Relaxed surfaces of LiAg3Ta4O12 (R3c)

Miller indices refer to the conventional cell with roughly a = 10.9 Å, c = 13.8 Å. A slab's termination, or an adsorbate's site, needn't be the most stable one. Unless it was free, the lattice is the bulk crystal's, which may come from another functional.

A (10-10) slab (24 Ag, 8 Li, 96 O and 32 Ta atoms), relaxed in r2SCAN with the first 76 atoms held:
160
Lattice="10.952 0 0 0 13.8037 0 0 0 28.7143" pbc="T T F"
O 0.36 1.147 11.746
Ag 2.736 1.219 11.731
Ag 8.212 1.219 11.723
Ta 8.183 4.726 11.722
O 10.592 8.049 11.746
Ag 2.74 8.12 11.723
Ag 8.216 8.12 11.731
Ta 2.769 11.627 11.722
O 5.821 1.102 11.78
Ta 2.749 4.726 11.757
O 5.131 8.004 11.78
Ta 8.203 11.627 11.757
O 4.271 3.448 12.196
O 9.802 3.488 12.17
O 6.681 10.35 12.196
O 1.15 10.39 12.17
O 7.042 3.448 12.82
O 1.563 3.463 12.82
O 3.91 10.35 12.82
O 9.389 10.365 12.82
Ta 5.476 2.439 13.308
Ta 10.932 2.425 13.283
Ag 0.004 5.82 13.308
O 3.148 5.788 13.292
O 8.573 5.764 13.324
Li 5.476 6.465 13.308
Ta 0.02 9.327 13.283
Ta 5.476 9.341 13.308
O 2.379 12.665 13.324
O 7.804 12.69 13.292
Ag 10.948 12.722 13.308
Li 5.476 13.367 13.308
O 3.98 1.102 13.773
O 9.418 1.162 13.779
O 6.972 8.004 13.773
O 1.534 8.064 13.779
O 6.627 1.102 14.371
O 4.325 8.004 14.371
O 1.178 1.187 14.462
O 9.774 8.089 14.462
Ta 2.707 0.124 14.884
Ta 8.225 0.124 14.918
O 5.116 3.448 14.908
O 10.607 3.403 14.941
Ag 2.74 3.519 14.892
Ag 8.216 3.519 14.885
Ta 2.727 7.026 14.918
Ta 8.245 7.026 14.884
O 0.345 10.304 14.941
O 5.836 10.35 14.908
Ag 2.736 10.421 14.885
Ag 8.211 10.421 14.892
O 6.626 5.788 15.332
O 4.326 12.69 15.332
O 1.205 5.748 15.357
O 9.747 12.65 15.357
O 9.386 5.748 15.982
O 3.913 5.764 15.982
O 1.566 12.65 15.982
O 7.039 12.665 15.982
Ta 5.496 4.726 16.445
Ta 5.456 11.627 16.445
O 3.097 1.162 16.486
Ag 5.48 1.219 16.47
O 8.624 1.187 16.453
Li 0 1.864 16.47
Ta 0 4.74 16.47
O 2.328 8.089 16.453
Ag 5.472 8.12 16.47
O 7.855 8.064 16.486
Li 0 8.765 16.47
Ta 0 11.642 16.47
O 1.496 3.403 16.935
O 7.01 3.463 16.941
O 9.456 10.304 16.935
O 3.942 10.365 16.941
O 8.548 2.934 7.354
O 2.791 3.247 7.422
O 2.404 9.836 7.354
O 8.161 10.149 7.422
Ag 7.194 4.522 7.734
Ag 3.758 11.423 7.734
Ag 2.287 5.262 7.981
Ag 8.665 12.163 7.981
O 5.935 5.911 8.587
O 5.017 12.813 8.587
O 9.529 0.14 8.765
O 1.44 0.769 8.838
O 1.423 7.042 8.765
O 9.512 7.671 8.838
Ta 8.606 2.032 8.91
Ta 2.62 2.238 8.907
Ta 2.346 8.933 8.91
Ta 8.332 9.14 8.907
O 6.97 1.021 9.134
O 3.982 7.923 9.134
O 4.262 1.557 9.508
O 6.69 8.459 9.508
O 10.342 2.195 9.714
O 0.61 9.097 9.714
Ag 5.544 3.543 9.896
Ag 5.408 10.445 9.896
Ta 5.585 0 10.01
Ta 5.367 6.902 10.01
Ta 0.025 0.219 10.107
Ta 10.927 7.121 10.107
O 7.945 3.354 10.236
O 3.007 10.256 10.236
O 2.09 3.42 10.257
O 8.862 10.322 10.257
Li 10.867 3.855 10.538
Li 0.085 10.757 10.538
O 4.023 5.584 10.594
O 9.629 5.654 10.597
O 6.929 12.485 10.594
O 1.323 12.556 10.597
O 1.275 5.885 11.169
O 6.778 5.884 11.217
O 4.174 12.786 11.217
O 9.677 12.787 11.169
O 9.831 3.438 17.582
O 4.371 3.488 17.582
O 1.121 10.34 17.582
O 6.581 10.39 17.582
O 0.464 5.852 18.03
O 10.488 12.754 18.03
Ta 2.796 2.531 18.099
Ta 8.226 2.563 18.113
O 5.983 5.678 18.109
Ta 8.156 9.433 18.099
Ta 2.726 9.464 18.113
O 4.969 12.58 18.109
Ag 2.929 5.789 18.341
Ag 8.023 12.691 18.341
O 1.2 1.271 18.538
O 9.752 8.173 18.538
O 6.838 1.058 18.628
O 4.114 7.96 18.628
Ta 5.29 0.188 19.292
Ta 10.859 0.262 19.313
Ta 5.662 7.09 19.292
Ta 0.093 7.164 19.313
O 3.802 1.289 19.351
O 9.372 1.324 19.376
O 1.58 8.226 19.376
O 7.149 8.191 19.351
O 2.476 3.696 19.52
O 8.476 10.598 19.52
O 7.692 3.601 19.576
O 3.26 10.503 19.576
Li 5.98 4.395 19.823
Li 4.972 11.297 19.823
Ag 9.068 4.926 20.38
Ag 1.884 11.828 20.38
Ag 1.099 4.733 20.623
Ag 9.853 11.635 20.623
O 5.456 6.074 20.747
O 5.496 12.976 20.747
O 10.579 6.31 20.934
O 0.373 13.212 20.934

A (11-20) slab (12 Ag, 4 Li, 48 O and 16 Ta atoms), relaxed in r2SCAN with the first 28 atoms held:
80
Lattice="7.8201 0 0 0.3019 11.1614 0 0 0 25.852" pbc="T T F"
O 4.2 1.227 11.363
O 7.682 4.383 11.392
O 4.341 6.795 11.36
O 7.793 9.919 11.43
O 7.596 1.582 11.721
O 4.49 9.582 11.748
O 4.215 3.986 11.775
O 7.75 7.21 11.776
O 2.12 5.511 12.581
O 2.271 11.147 12.566
Ta 0.082 0.112 12.926
Ta 3.963 0.115 12.946
Ag 5.981 2.845 12.922
Li 2.45 3.367 12.926
Ta 0.204 5.696 12.906
Ta 4.143 5.693 12.926
Ag 2.222 8.426 12.93
Li 6.511 8.948 12.926
O 6.03 5.567 13.286
O 6.181 11.091 13.271
O 3.689 1.629 14.076
O 0.429 4.001 14.104
O 3.837 7.163 14.131
O 0.456 9.567 14.077
O 3.732 4.338 14.422
O 0.28 1.215 14.492
O 0.441 6.807 14.489
O 3.923 9.964 14.46
O 2.156 0.609 6.411
Ag 2.506 2.826 6.404
O 2.825 4.954 6.472
O 5.814 5.443 7.013
Li 7.54 4.922 7.155
Ta 4.119 5.588 7.619
Ta 2.067 0.212 8.149
O 3.908 7.232 8.553
O 0.679 1.418 8.828
O 3.388 1.518 8.761
O 0.343 4.351 8.78
O 0.892 9.85 8.776
O 3.617 9.973 9.029
O 3.982 4.4 9.061
O 6.19 8.395 9.716
O 5.974 2.663 9.775
Ag 5.881 0.192 9.868
Ag 1.767 5.822 9.92
Ta 7.887 3.007 10.036
Ag 6.219 5.828 10.006
Ta 4.169 8.494 10.134
Ta 0.284 8.695 10.126
Ta 3.965 2.823 10.21
O 2.137 8.098 10.428
Ag 1.816 0.589 10.625
O 2.057 2.997 10.614
Ag 5.877 6.17 15.227
O 6.117 8.577 15.238
O 5.896 2.517 15.424
Ta 8.025 8.404 15.642
Ta 0.108 2.914 15.718
Ta 4.043 3.114 15.726
Ag 2.158 0.247 15.846
Ta 4.128 8.587 15.816
Ag 5.526 0.241 15.932
Ag 2.122 5.773 15.984
O 2.129 2.814 16.136
O 2.215 8.244 16.077
O 7.376 4.392 16.823
O 8.043 9.98 16.791
O 4.74 6.999 17.024
O 4.651 4.269 17.076
O 7.449 7.098 17.091
O 4.404 9.931 17.072
O 7.667 1.651 17.299
Ta 6.128 5.793 17.703
Ta 0.058 0.008 18.233
Li 3.781 10.503 18.697
O 2.055 11.024 18.839
O 6.217 6.19 19.441
Ag 6.567 8.407 19.448
O 6.886 10.535 19.38

A (10-14) slab (24 Ag, 8 Li, 96 O and 32 Ta atoms), relaxed in r2SCAN with the first 56 atoms held:
160
Lattice="10.952 0 0 0 13.4573 0 0 0 27.6871" pbc="T T F"
Ag 2.74 1.295 11.466
Ag 8.216 1.288 11.469
Ta 8.225 4.647 11.53
Ta 2.707 4.679 11.518
Ag 2.736 8.016 11.469
Ag 8.212 8.023 11.466
Ta 2.727 11.375 11.53
Ta 8.245 11.408 11.518
O 3.98 6.057 12.057
O 9.418 6.072 12.116
O 1.534 12.801 12.116
O 6.972 12.786 12.057
O 6.627 5.495 12.262
O 4.325 12.224 12.262
O 1.178 5.439 12.373
O 9.774 12.168 12.373
O 3.097 3.528 13.042
O 7.855 10.257 13.042
Ta 0.02 0.241 13.133
Ag 5.48 3.563 13.089
O 8.624 3.568 13.054
Ta 10.932 6.97 13.133
O 2.328 10.296 13.054
Ag 5.472 10.291 13.089
Ta 5.476 0.223 13.155
Ta 5.476 6.952 13.155
O 6.681 1.613 13.722
Li 0 3.784 13.695
O 4.271 8.341 13.722
Li 0 10.512 13.695
O 1.15 1.65 13.751
O 9.802 8.379 13.751
O 3.91 1.026 13.936
O 7.042 7.755 13.936
O 9.389 1.031 13.95
O 1.563 7.76 13.95
O 10.607 5.746 14.619
O 5.116 5.793 14.65
O 0.345 12.475 14.619
O 5.836 12.521 14.65
Ag 2.74 5.832 14.711
Ag 8.216 5.839 14.709
Ag 2.736 12.567 14.709
Ag 8.211 12.561 14.711
Ta 2.769 2.495 14.761
Ta 8.203 2.462 14.773
Ta 2.749 9.191 14.773
Ta 8.183 9.223 14.761
O 1.496 3.873 15.3
O 9.456 10.601 15.3
O 7.01 3.888 15.359
O 3.942 10.616 15.359
O 9.801 3.311 15.505
O 1.151 10.039 15.505
O 4.298 3.254 15.616
O 6.654 9.983 15.616
O 8.19 6.452 6.886
O 2.762 13.181 6.886
O 2.846 6.062 7.112
O 8.106 12.79 7.112
Ag 7.03 4.744 7.197
Ag 3.922 11.473 7.197
Ag 2.84 3.846 7.795
Ag 8.112 10.575 7.795
O 5.94 3.352 8.216
O 5.012 10.08 8.216
O 0.521 3.531 8.35
O 10.431 10.26 8.35
Ta 2.701 0.324 8.595
Ta 8.067 0.279 8.631
Ta 2.885 7.008 8.631
Ta 8.251 7.052 8.595
Ag 0.011 5.601 8.707
Ag 10.941 12.329 8.707
O 9.337 1.641 8.83
O 3.754 1.844 8.806
O 1.615 8.369 8.83
O 7.198 8.572 8.806
O 0.944 0.821 9.039
O 10.008 7.55 9.039
O 6.313 0.727 9.198
O 4.639 7.456 9.198
Ta 10.917 2.546 9.79
Ta 5.479 2.566 9.764
Ta 0.035 9.275 9.79
Ta 5.473 9.294 9.764
O 2.306 5.739 9.88
O 7.66 5.79 9.867
O 3.292 12.518 9.867
O 8.646 12.468 9.88
O 9.68 3.818 10.522
O 4.317 3.896 10.535
Li 5.575 6.092 10.452
O 1.272 10.547 10.522
O 6.635 10.625 10.535
Li 5.377 12.821 10.452
O 1.554 3.176 10.817
O 7.003 3.189 10.822
O 3.949 9.917 10.822
O 9.398 9.904 10.817
O 5.092 1.218 11.523
O 10.58 1.251 11.54
O 5.86 7.947 11.523
O 0.372 7.979 11.54
Li 5.643 1.684 15.814
Li 5.309 8.413 15.814
Ag 0.048 1.342 16.146
Ag 10.904 8.071 16.146
Ta 5.526 4.801 16.236
Ta 5.426 11.529 16.236
Ta 10.944 4.8 16.254
Ta 0.008 11.528 16.254
O 2.393 1.385 16.377
O 7.722 1.403 16.361
O 3.23 8.131 16.361
O 8.559 8.114 16.377
O 6.618 6.217 16.942
O 4.334 12.945 16.942
O 1.199 6.216 16.957
O 9.753 12.944 16.957
O 3.977 5.54 17.244
O 9.424 5.528 17.201
O 1.528 12.257 17.201
O 6.975 12.269 17.244
O 5.912 3.479 17.763
O 0.428 3.592 17.839
O 5.04 10.208 17.763
O 10.524 10.32 17.839
Ta 2.748 0.085 17.993
Ta 8.2 0.103 18.017
Ta 2.752 6.831 18.017
Ta 8.204 6.813 17.993
Ag 2.787 3.672 18.233
Ag 8.165 10.401 18.233
O 3.739 1.711 18.799
O 7.213 8.439 18.799
O 9.166 1.768 18.854
O 1.786 8.497 18.854
O 1.166 0.883 18.982
O 9.786 7.611 18.982
O 6.609 0.837 19.134
Ta 0.013 2.323 19.145
Ag 8.231 3.729 19.092
O 4.343 7.566 19.134
Ta 10.939 9.051 19.145
Ag 2.721 10.458 19.092
Ta 5.466 2.343 19.164
Ta 5.486 9.071 19.164
O 2.267 5.735 19.414
O 7.637 5.75 19.397
O 3.315 12.478 19.397
O 8.685 12.463 19.414
Ag 5.316 5.53 19.923
Ag 5.636 12.258 19.923
O 5.502 3.361 20.639
Li 1.146 4.852 20.566
O 5.45 10.09 20.639
Li 9.806 11.58 20.566
O 0.272 3.227 20.67
O 10.68 9.956 20.67

A (02-21) slab (18 Ag, 6 Li, 72 O and 24 Ta atoms), relaxed in r2SCAN with the first 48 atoms held:
120
Lattice="10.952 0 0 -5.476 9.7304 0 0 0 28.3476" pbc="T T F"
O 7.855 3.402 11.935
O 5.131 8.222 11.881
O -0.36 8.253 11.928
O 2.328 3.414 11.974
Ag 5.472 3.45 11.968
Ag -2.736 8.316 11.966
Ag 2.74 8.313 11.973
Li 0 4.06 12.179
O -1.496 5.666 12.239
O 1.205 0.845 12.25
O 6.626 0.874 12.287
O 3.942 5.725 12.253
Ta 2.727 1.911 13.081
Ta 8.245 1.899 13.113
Ta 0 6.78 13.113
Ta 5.456 6.758 13.132
O 4.325 2.658 13.916
O -1.178 2.767 13.857
O -3.913 7.589 13.907
O 1.566 7.575 13.902
O 0.345 5.019 14.124
Ag 0.004 0.247 14.211
O 3.148 0.211 14.217
O 8.573 0.199 14.178
Ag -2.74 5.113 14.208
Ag 2.736 5.11 14.215
O 5.836 5.05 14.17
Li 5.476 0.857 14.421
O 1.534 2.522 14.495
O 6.972 2.463 14.481
O -1.205 7.372 14.493
O 4.326 7.402 14.53
Ta -2.727 8.438 15.323
Ta 0.02 3.555 15.374
Ta 5.476 3.577 15.356
Ta 2.707 8.427 15.356
O -1.563 4.386 16.149
O 3.91 4.372 16.145
O 1.178 9.295 16.1
O -4.325 9.185 16.158
O -0.36 1.847 16.413
O 5.131 1.816 16.366
O 2.379 6.726 16.42
Ag 2.74 1.907 16.458
Ag 8.216 1.91 16.451
O -3.148 6.739 16.459
Ag -0.004 6.774 16.454
Li 5.476 7.384 16.664
O 4.807 3.571 7.321
Ag -1.871 5.299 7.301
O -2.801 7.177 7.308
Ag 8.926 1.719 7.416
Ag 3.436 1.95 7.382
O -0.763 3.419 7.409
Ag 3.251 5.211 7.391
Ag -5.225 9.719 7.517
O 2.435 0.177 7.573
O 1.97 6.959 7.645
O 2.364 9.716 7.561
Li 6.01 0.193 8.157
Ta -2.607 8.391 8.671
Ta 2.741 8.272 8.754
Ta 5.632 3.377 8.998
Ag 0.083 6.581 9.001
Ta 0.133 3.33 9.063
O 1.696 4.336 9.247
O 7.214 4.327 9.225
O -0.898 9.069 9.205
O 4.504 8.942 9.261
O 5.907 1.592 9.478
O 0.485 1.578 9.573
O -2.102 6.579 9.797
O 3.396 6.585 9.828
O -3.988 8.648 9.967
O 1.534 8.842 10.039
O 4.325 4.028 10.095
Li 5.385 7.175 10.171
O -1 3.959 10.322
Ta -0.002 0.183 10.937
Ta -2.744 5.147 10.908
Ta 2.728 5.136 10.928
Ta 5.446 0.177 10.989
O 6.623 5.99 11.492
O 9.424 1.01 11.574
O 3.919 1.06 11.574
O 1.125 5.897 11.551
O 1.244 4.223 16.675
O 6.68 4.18 16.668
O 4.001 8.995 16.706
O -1.566 9.062 16.695
Ta -0.01 0.282 17.643
Ta -2.892 5.263 17.612
Ta 5.41 0.195 17.658
Ta 2.718 5.234 17.665
O 4.351 6.197 18.166
O -1.204 5.987 18.273
O 1.451 1.361 18.362
O 0.44 8.374 18.523
O 6.851 1.289 18.571
O 8.588 3.544 18.588
O 6.084 8.485 18.681
O 3.225 3.725 18.805
O 1.654 5.943 19.048
O 7.08 5.984 18.984
O 4.236 0.81 19.086
O 9.775 0.922 19.061
Ta 2.83 2.017 19.487
Ta 8.31 2.003 19.49
Ag 2.278 8.398 19.617
Ta 5.251 6.839 19.717
Ag -2.804 8.312 19.71
Ta -0.178 6.296 19.816
O 4.066 7.95 20.522
O -1.027 7.612 20.731
O -0.445 4.829 20.812
O 5.405 5.576 21.017
O 2.339 1.979 21.156
Ag 6.726 4.038 21.239
O 8.22 2.518 21.264
Li -1.18 3.546 21.806
